Relaxed structures from a DFT study of MoO2(CH3C(O)CC(CH3)O)(acac) adsorbed on Mo(110)

They can include metastable forms and reference structures, such as a clean host or a free molecule. Learned potentials proposed many of the starting structures, and made any amorphous part.

A slab (C10H13Mo101O6), relaxed in rev-vdW-DF2 with the first 50 atoms held:
130
Lattice="13.6343 0 0 -4.5448 12.8545 0 0 0 25" pbc="T T F"
Mo 0 0 6
Mo 2.727 0 6
Mo 5.454 0 6
Mo 8.181 0 6
Mo 10.907 0 6
Mo -0.909 2.571 6
Mo 1.818 2.571 6
Mo 4.545 2.571 6
Mo 7.272 2.571 6
Mo 9.998 2.571 6
Mo -1.818 5.142 6
Mo 0.909 5.142 6
Mo 3.636 5.142 6
Mo 6.363 5.142 6
Mo 9.089 5.142 6
Mo -2.727 7.713 6
Mo 0 7.713 6
Mo 2.727 7.713 6
Mo 5.454 7.713 6
Mo 8.181 7.713 6
Mo -3.636 10.284 6
Mo -0.909 10.284 6
Mo 1.818 10.284 6
Mo 4.545 10.284 6
Mo 7.272 10.284 6
Mo 0.909 1.286 8.226
Mo 3.636 1.286 8.226
Mo 6.363 1.286 8.226
Mo 9.089 1.286 8.226
Mo 11.816 1.286 8.226
Mo 0 3.856 8.226
Mo 2.727 3.856 8.226
Mo 5.454 3.856 8.226
Mo 8.181 3.856 8.226
Mo 10.907 3.856 8.226
Mo -0.909 6.427 8.226
Mo 1.818 6.427 8.226
Mo 4.545 6.427 8.226
Mo 7.272 6.427 8.226
Mo 9.999 6.427 8.226
Mo -1.818 8.998 8.226
Mo 0.909 8.998 8.226
Mo 3.636 8.998 8.226
Mo 6.363 8.998 8.226
Mo 9.089 8.998 8.226
Mo -2.727 11.569 8.226
Mo 0 11.569 8.226
Mo 2.727 11.569 8.226
Mo 5.454 11.569 8.226
Mo 8.181 11.569 8.226
Mo 10.927 0.037 10.419
Mo 4.526 2.552 10.435
Mo 7.246 2.555 10.421
Mo 0.899 5.108 10.432
Mo 6.376 5.138 10.436
Mo 11.804 5.157 10.449
Mo -2.726 7.713 10.444
Mo 2.733 7.677 10.434
Mo 5.484 7.749 10.421
Mo 0.018 0.006 10.456
Mo 2.739 -0.001 10.46
Mo -0.907 2.576 10.466
Mo 1.824 2.563 10.464
Mo 9.987 2.589 10.453
Mo 3.622 5.105 10.46
Mo 9.072 5.169 10.494
Mo 0.005 7.716 10.467
Mo 8.18 7.739 10.464
Mo -3.628 10.288 10.452
Mo -0.905 10.284 10.451
Mo 1.849 10.26 10.509
Mo 4.569 10.286 10.488
Mo 7.26 10.309 10.455
Mo 0.929 12.832 10.464
Mo 3.643 12.836 10.465
Mo 9.092 9.052 12.541
Mo 0.937 1.296 12.584
Mo 3.649 1.307 12.573
Mo 6.374 1.254 12.57
Mo 9.085 1.33 12.561
Mo 11.837 1.305 12.56
Mo 10.942 3.836 12.604
Mo -0.027 3.87 12.57
Mo -0.998 6.426 12.588
Mo 1.718 6.379 12.637
Mo 4.629 6.449 12.556
Mo -1.822 8.997 12.598
Mo 0.026 11.542 12.603
Mo -2.694 11.568 12.596
Mo 8.228 11.607 12.575
Mo 5.572 11.662 12.629
Mo 5.503 3.823 12.693
Mo 8.216 3.802 12.679
Mo 2.762 3.899 12.709
Mo 9.995 6.368 12.689
Mo 7.275 6.511 12.697
Mo 3.561 8.843 12.69
Mo 0.81 8.992 12.658
Mo 6.35 9.03 12.749
Mo 2.732 11.521 12.684
O 2.073 7.985 13.971
C 6.818 4.787 14.145
O 3.742 10.313 14.245
O 2.099 5.086 14.287
O 8.655 6.279 14.33
C 5.124 10.485 14.491
H 5.421 12.723 14.47
C 8.221 4.935 14.6
Mo 3.518 6.419 14.68
C 5.621 4.217 14.869
C 5.937 9.377 15.046
C 5.385 11.818 15.173
H 6.95 9.701 15.312
H 6.515 2.321 15.442
O 4.737 5.141 15.424
H 6.336 11.83 15.717
C 5.799 3.06 15.833
O 4.258 7.894 15.841
C 5.512 8.251 15.761
H 4.536 12.049 15.837
C 8.765 4.42 15.905
H 9.85 4.597 15.938
H 4.833 2.556 15.985
H 8.584 3.345 16.022
H 7.531 7.662 16.28
H 6.263 6.42 16.578
C 6.496 7.492 16.601
H 6.154 3.415 16.818
H 8.305 4.952 16.759
H 6.379 7.831 17.645

A slab (C10H13Mo101O6), relaxed in rev-vdW-DF2 with the first 50 atoms held:
130
Lattice="13.6343 0 0 -4.5448 12.8545 0 0 0 25" pbc="T T F"
Mo 0 0 6
Mo 2.727 0 6
Mo 5.454 0 6
Mo 8.181 0 6
Mo 10.907 0 6
Mo -0.909 2.571 6
Mo 1.818 2.571 6
Mo 4.545 2.571 6
Mo 7.272 2.571 6
Mo 9.998 2.571 6
Mo -1.818 5.142 6
Mo 0.909 5.142 6
Mo 3.636 5.142 6
Mo 6.363 5.142 6
Mo 9.089 5.142 6
Mo -2.727 7.713 6
Mo 0 7.713 6
Mo 2.727 7.713 6
Mo 5.454 7.713 6
Mo 8.181 7.713 6
Mo -3.636 10.284 6
Mo -0.909 10.284 6
Mo 1.818 10.284 6
Mo 4.545 10.284 6
Mo 7.272 10.284 6
Mo 0.909 1.286 8.226
Mo 3.636 1.286 8.226
Mo 6.363 1.286 8.226
Mo 9.089 1.286 8.226
Mo 11.816 1.286 8.226
Mo 0 3.856 8.226
Mo 2.727 3.856 8.226
Mo 5.454 3.856 8.226
Mo 8.181 3.856 8.226
Mo 10.907 3.856 8.226
Mo -0.909 6.427 8.226
Mo 1.818 6.427 8.226
Mo 4.545 6.427 8.226
Mo 7.272 6.427 8.226
Mo 9.999 6.427 8.226
Mo -1.818 8.998 8.226
Mo 0.909 8.998 8.226
Mo 3.636 8.998 8.226
Mo 6.363 8.998 8.226
Mo 9.089 8.998 8.226
Mo -2.727 11.569 8.226
Mo 0 11.569 8.226
Mo 2.727 11.569 8.226
Mo 5.454 11.569 8.226
Mo 8.181 11.569 8.226
Mo 1.811 2.543 10.439
Mo 12.7 2.546 10.417
Mo 9.977 2.584 10.448
Mo 5.461 7.747 10.407
Mo -0.885 10.29 10.437
Mo 1.822 10.286 10.449
Mo -4.538 12.841 10.438
Mo 2.721 0.004 10.463
Mo 5.451 0 10.461
Mo 8.174 0.002 10.463
Mo 4.533 2.586 10.496
Mo 7.267 2.579 10.457
Mo 0.922 5.126 10.46
Mo 3.638 5.136 10.468
Mo 6.371 5.134 10.453
Mo 9.082 5.145 10.46
Mo 11.797 5.158 10.468
Mo 0.009 7.713 10.485
Mo 2.722 7.74 10.451
Mo 8.18 7.71 10.462
Mo 10.902 7.708 10.465
Mo -3.627 10.282 10.46
Mo 4.538 10.3 10.462
Mo 7.272 10.293 10.452
Mo 6.352 12.851 10.463
Mo 11.792 1.263 12.534
Mo -0.042 3.794 12.498
Mo 4.65 6.463 12.511
Mo 3.719 1.243 12.601
Mo 6.379 1.304 12.6
Mo 9.071 1.313 12.598
Mo 8.207 3.887 12.607
Mo -0.94 6.369 12.646
Mo 7.311 6.445 12.608
Mo 3.591 8.995 12.606
Mo 6.358 9.05 12.559
Mo 9.012 9.097 12.603
Mo 2.713 11.518 12.601
Mo -2.748 11.612 12.593
Mo 0.007 11.557 12.562
Mo 5.443 11.579 12.594
Mo 8.193 11.61 12.608
Mo 0.951 1.299 12.668
Mo 10.897 3.901 12.667
Mo 1.803 6.438 12.735
Mo 9.909 6.547 12.66
Mo -1.852 9.056 12.705
Mo 2.739 3.825 12.786
Mo 5.468 3.811 12.751
Mo 0.812 8.888 12.783
O 1.112 2.919 13.976
O -1.179 4.7 13.989
O -2.228 7.235 14.105
O 3.396 6.89 14.165
C 4.251 4.541 14.409
Mo 0.783 4.99 14.641
C 4.433 6.005 14.587
C -2.004 8.463 14.764
C -0.604 8.902 14.792
C 0.6 8.058 14.999
H 4.223 1.923 15.228
C 3.3 3.878 15.218
H -0.526 9.885 15.269
O 0.364 6.736 15.378
H 9.611 8.63 15.483
H 2.487 1.938 15.743
H 5.402 7.58 15.688
H 1.796 9.746 15.676
C 3.439 2.486 15.763
O 2.321 4.611 15.822
C 5.184 6.506 15.785
C -2.991 8.794 15.838
H 6.131 5.959 15.896
H 2.573 8.154 15.896
C 1.62 8.692 15.936
H -2.892 9.847 16.133
H 4.58 6.348 16.698
H -2.823 8.157 16.726
H 3.753 2.57 16.82
H 1.233 8.64 16.971

A slab (C10H13Mo101O6), relaxed in rev-vdW-DF2 with the first 50 atoms held:
130
Lattice="13.6343 0 0 -4.5448 12.8545 0 0 0 25" pbc="T T F"
Mo 0 0 6
Mo 2.727 0 6
Mo 5.454 0 6
Mo 8.181 0 6
Mo 10.907 0 6
Mo -0.909 2.571 6
Mo 1.818 2.571 6
Mo 4.545 2.571 6
Mo 7.272 2.571 6
Mo 9.998 2.571 6
Mo -1.818 5.142 6
Mo 0.909 5.142 6
Mo 3.636 5.142 6
Mo 6.363 5.142 6
Mo 9.089 5.142 6
Mo -2.727 7.713 6
Mo 0 7.713 6
Mo 2.727 7.713 6
Mo 5.454 7.713 6
Mo 8.181 7.713 6
Mo -3.636 10.284 6
Mo -0.909 10.284 6
Mo 1.818 10.284 6
Mo 4.545 10.284 6
Mo 7.272 10.284 6
Mo 0.909 1.286 8.226
Mo 3.636 1.286 8.226
Mo 6.363 1.286 8.226
Mo 9.089 1.286 8.226
Mo 11.816 1.286 8.226
Mo 0 3.856 8.226
Mo 2.727 3.856 8.226
Mo 5.454 3.856 8.226
Mo 8.181 3.856 8.226
Mo 10.907 3.856 8.226
Mo -0.909 6.427 8.226
Mo 1.818 6.427 8.226
Mo 4.545 6.427 8.226
Mo 7.272 6.427 8.226
Mo 9.999 6.427 8.226
Mo -1.818 8.998 8.226
Mo 0.909 8.998 8.226
Mo 3.636 8.998 8.226
Mo 6.363 8.998 8.226
Mo 9.089 8.998 8.226
Mo -2.727 11.569 8.226
Mo 0 11.569 8.226
Mo 2.727 11.569 8.226
Mo 5.454 11.569 8.226
Mo 8.181 11.569 8.226
Mo 1.828 2.552 10.442
Mo 0.883 5.116 10.423
Mo 3.624 5.12 10.441
Mo 7.276 10.315 10.404
Mo 9.987 10.287 10.437
Mo 0.002 0.011 10.454
Mo 5.472 0 10.452
Mo 8.189 0.001 10.451
Mo 10.902 0.013 10.467
Mo 4.539 2.572 10.456
Mo 7.271 2.572 10.455
Mo 9.997 2.572 10.461
Mo 12.716 2.567 10.463
Mo 9.089 5.148 10.454
Mo 6.351 5.155 10.485
Mo 11.798 5.156 10.452
Mo -2.727 7.712 10.464
Mo -0.011 7.718 10.457
Mo 2.72 7.707 10.482
Mo 5.451 7.71 10.471
Mo 8.186 7.707 10.453
Mo -0.904 10.279 10.457
Mo 1.823 10.29 10.492
Mo 4.532 10.305 10.459
Mo -1.803 12.848 10.458
Mo -0.024 3.829 12.528
Mo 1.753 6.376 12.507
Mo 6.454 9.035 12.515
Mo -1.928 9.061 12.543
Mo 0.928 1.31 12.601
Mo 3.62 1.33 12.585
Mo 6.381 1.301 12.553
Mo 9.102 1.267 12.602
Mo 11.817 1.288 12.597
Mo 5.537 3.816 12.598
Mo 8.199 3.874 12.592
Mo 10.901 3.891 12.603
Mo 10.022 6.434 12.608
Mo 9.099 9.005 12.594
Mo -2.76 11.609 12.583
Mo 5.423 11.581 12.587
Mo 8.198 11.609 12.555
Mo 2.769 3.867 12.655
Mo 7.29 6.372 12.737
Mo -0.903 6.509 12.687
Mo -0.039 11.531 12.697
Mo 2.665 11.561 12.745
Mo 4.57 6.38 12.775
Mo 0.913 9.013 12.756
Mo 3.607 8.96 12.778
O 2.941 5.486 13.972
O 0.627 7.291 14.027
O 5.225 9.412 14.205
C 6.091 7.057 14.412
O 0.242 10.314 14.405
C 6.275 8.518 14.583
Mo 2.63 7.444 14.66
C 1.031 11.422 14.698
C 2.455 11.215 15.053
H 6.071 4.417 15.156
C 5.157 6.378 15.224
H 2.964 12.143 15.343
H -0.705 12.619 15.282
C 0.319 12.4 15.627
H 5.419 0.492 15.695
H 4.347 4.429 15.721
C 5.304 4.97 15.726
H 8.103 8.515 15.702
C 7.12 9.007 15.726
H 7.268 10.097 15.666
C 2.856 10.107 15.84
O 4.186 7.09 15.854
O 2.181 9.001 15.899
H 4.707 11.03 16.468
H 0.251 11.948 16.634
H 6.649 8.765 16.697
H 5.649 5.023 16.776
C 4.003 10.253 16.791
H 4.51 9.29 16.916
H 3.585 10.543 17.771

A slab (C10H13Mo101O6), relaxed in rev-vdW-DF2 with the first 50 atoms held:
130
Lattice="13.6343 0 0 -4.5448 12.8545 0 0 0 25" pbc="T T F"
Mo 0 0 6
Mo 2.727 0 6
Mo 5.454 0 6
Mo 8.181 0 6
Mo 10.907 0 6
Mo -0.909 2.571 6
Mo 1.818 2.571 6
Mo 4.545 2.571 6
Mo 7.272 2.571 6
Mo 9.998 2.571 6
Mo -1.818 5.142 6
Mo 0.909 5.142 6
Mo 3.636 5.142 6
Mo 6.363 5.142 6
Mo 9.089 5.142 6
Mo -2.727 7.713 6
Mo 0 7.713 6
Mo 2.727 7.713 6
Mo 5.454 7.713 6
Mo 8.181 7.713 6
Mo -3.636 10.284 6
Mo -0.909 10.284 6
Mo 1.818 10.284 6
Mo 4.545 10.284 6
Mo 7.272 10.284 6
Mo 0.909 1.286 8.226
Mo 3.636 1.286 8.226
Mo 6.363 1.286 8.226
Mo 9.089 1.286 8.226
Mo 11.816 1.286 8.226
Mo 0 3.856 8.226
Mo 2.727 3.856 8.226
Mo 5.454 3.856 8.226
Mo 8.181 3.856 8.226
Mo 10.907 3.856 8.226
Mo -0.909 6.427 8.226
Mo 1.818 6.427 8.226
Mo 4.545 6.427 8.226
Mo 7.272 6.427 8.226
Mo 9.999 6.427 8.226
Mo -1.818 8.998 8.226
Mo 0.909 8.998 8.226
Mo 3.636 8.998 8.226
Mo 6.363 8.998 8.226
Mo 9.089 8.998 8.226
Mo -2.727 11.569 8.226
Mo 0 11.569 8.226
Mo 2.727 11.569 8.226
Mo 5.454 11.569 8.226
Mo 8.181 11.569 8.226
Mo 0.011 0.003 10.436
Mo 4.546 2.575 10.428
Mo -2.705 7.741 10.424
Mo 8.199 7.735 10.438
Mo 7.271 10.281 10.435
Mo -1.814 12.835 10.429
Mo 3.605 12.832 10.433
Mo 10.917 0.007 10.459
Mo 1.809 2.574 10.454
Mo 7.267 2.569 10.465
Mo 9.991 2.598 10.461
Mo 12.697 2.578 10.475
Mo 0.897 5.129 10.453
Mo 3.636 5.132 10.474
Mo 6.392 5.163 10.459
Mo 9.103 5.16 10.478
Mo 11.807 5.16 10.47
Mo 0.004 7.707 10.47
Mo 2.723 7.703 10.453
Mo 5.452 7.698 10.457
Mo -3.628 10.29 10.456
Mo -0.891 10.278 10.468
Mo 1.821 10.27 10.465
Mo 4.541 10.277 10.453
Mo 0.912 12.847 10.479
Mo 9.121 1.212 12.592
Mo 11.858 1.2 12.646
Mo 0.889 1.281 12.593
Mo 3.584 1.263 12.584
Mo -0.015 3.844 12.591
Mo 2.668 3.886 12.649
Mo -0.888 6.408 12.592
Mo 1.821 6.415 12.598
Mo 4.487 6.433 12.603
Mo -1.805 9.011 12.573
Mo 0.926 9.036 12.613
Mo 3.626 9.023 12.606
Mo 6.385 8.967 12.6
Mo 9.093 9.053 12.568
Mo 5.554 11.46 12.563
Mo -2.74 11.578 12.563
Mo 0.06 11.558 12.63
Mo 8.19 11.566 12.604
Mo 6.384 1.282 12.653
Mo 5.343 3.839 12.668
Mo 8.07 3.833 12.737
Mo 7.243 6.47 12.664
Mo 10.046 6.457 12.654
Mo 2.85 11.554 12.684
Mo 10.825 3.782 12.782
O 7.722 0.439 14.037
O 10.494 2.01 13.951
O 4.901 0.597 14.134
O 7.573 5.311 14.302
C 10.032 5.289 14.361
C 4.176 2.883 14.54
C 8.757 6.034 14.523
C 3.912 1.433 14.689
Mo 8.225 2.329 14.745
H 3.268 3.445 14.873
C 5.391 3.602 14.99
C 10.383 4.299 15.31
O 6.496 2.882 15.396
H -1.158 4.771 15.517
H 4.252 5.35 15.582
H 7.76 7.554 15.695
H -1.613 12.677 15.708
O 9.387 3.561 15.813
C 8.652 6.911 15.752
H 9.537 7.554 15.845
C 3.192 0.878 15.877
C 5.133 4.78 15.913
H 5.998 5.451 15.947
H 12.038 3.082 15.96
C 11.712 4.133 15.981
H 2.263 1.439 16.057
H 8.569 6.277 16.654
H 3.823 0.948 16.782
H 4.941 4.405 16.936
H 11.598 4.424 17.041

A slab (C10H13Mo101O6), relaxed in rev-vdW-DF2 with the first 50 atoms held:
130
Lattice="13.6343 0 0 -4.5448 12.8545 0 0 0 25" pbc="T T F"
Mo 0 0 6
Mo 2.727 0 6
Mo 5.454 0 6
Mo 8.181 0 6
Mo 10.907 0 6
Mo -0.909 2.571 6
Mo 1.818 2.571 6
Mo 4.545 2.571 6
Mo 7.272 2.571 6
Mo 9.998 2.571 6
Mo -1.818 5.142 6
Mo 0.909 5.142 6
Mo 3.636 5.142 6
Mo 6.363 5.142 6
Mo 9.089 5.142 6
Mo -2.727 7.713 6
Mo 0 7.713 6
Mo 2.727 7.713 6
Mo 5.454 7.713 6
Mo 8.181 7.713 6
Mo -3.636 10.284 6
Mo -0.909 10.284 6
Mo 1.818 10.284 6
Mo 4.545 10.284 6
Mo 7.272 10.284 6
Mo 0.909 1.286 8.226
Mo 3.636 1.286 8.226
Mo 6.363 1.286 8.226
Mo 9.089 1.286 8.226
Mo 11.816 1.286 8.226
Mo 0 3.856 8.226
Mo 2.727 3.856 8.226
Mo 5.454 3.856 8.226
Mo 8.181 3.856 8.226
Mo 10.907 3.856 8.226
Mo -0.909 6.427 8.226
Mo 1.818 6.427 8.226
Mo 4.545 6.427 8.226
Mo 7.272 6.427 8.226
Mo 9.999 6.427 8.226
Mo -1.818 8.998 8.226
Mo 0.909 8.998 8.226
Mo 3.636 8.998 8.226
Mo 6.363 8.998 8.226
Mo 9.089 8.998 8.226
Mo -2.727 11.569 8.226
Mo 0 11.569 8.226
Mo 2.727 11.569 8.226
Mo 5.454 11.569 8.226
Mo 8.181 11.569 8.226
Mo 10.9 0.043 10.437
Mo 4.52 2.535 10.399
Mo -0.901 2.575 10.444
Mo 1.799 2.574 10.448
Mo 7.3 2.564 10.389
Mo 10 2.582 10.444
Mo -2.721 7.705 10.449
Mo 2.72 7.702 10.446
Mo -0.919 10.275 10.446
Mo 7.289 10.327 10.405
Mo 0.009 0.011 10.455
Mo 0.905 5.131 10.464
Mo 3.615 5.129 10.453
Mo 6.359 5.158 10.473
Mo 9.073 5.174 10.488
Mo 11.805 5.151 10.475
Mo -0.007 7.718 10.455
Mo 5.433 7.738 10.504
Mo 8.176 7.737 10.462
Mo -3.622 10.279 10.455
Mo 1.829 10.271 10.492
Mo 4.573 10.282 10.473
Mo -1.816 12.837 10.472
Mo 0.915 12.822 10.456
Mo 3.633 12.831 10.494
Mo 3.542 1.308 12.542
Mo 5.468 3.731 12.512
Mo 0.902 1.325 12.613
Mo 6.352 1.29 12.639
Mo 11.828 1.295 12.577
Mo 11.018 3.8 12.565
Mo 0.057 3.855 12.625
Mo -0.985 6.43 12.612
Mo 1.737 6.446 12.583
Mo 7.192 6.452 12.646
Mo -1.839 8.988 12.612
Mo 0.858 8.959 12.579
Mo 9.122 9.008 12.565
Mo 2.76 11.456 12.63
Mo -2.682 11.56 12.6
Mo 5.496 11.62 12.624
Mo 8.228 11.614 12.552
Mo 9.044 1.411 12.738
Mo 8.214 3.841 12.677
Mo 2.736 3.902 12.711
Mo 4.375 6.407 12.702
Mo 9.961 6.365 12.714
Mo 3.634 8.882 12.721
Mo 6.452 9.126 12.657
Mo -0.028 11.583 12.679
O 4.342 4.57 14.03
O 8.496 5.484 14.025
O 1.459 12.346 14.065
O 4.246 11.21 14.25
O 5.76 6.716 14.351
C 5.09 8.967 14.393
Mo 6.49 4.743 14.509
C 6.22 0.769 14.708
C 7.663 1.069 14.736
C 6.098 8.027 14.746
C 5.287 10.374 14.656
H 8.319 0.204 14.916
C 8.211 2.339 15.145
H 4.221 0.869 15.481
O 7.326 3.32 15.497
H 10.213 1.646 15.613
C 5.257 1.046 15.817
H 7.778 7.196 15.791
H 7.093 10.791 15.813
C 6.013 10.975 15.843
H 5.871 12.064 15.837
H 9.952 3.389 15.869
C 7.035 7.997 15.927
C 9.486 2.398 15.951
H 7.589 8.931 16.049
H 5.343 2.089 16.146
H 5.456 0.387 16.683
H 5.608 10.575 16.789
H 6.471 7.797 16.857
H 9.251 2.215 17.017
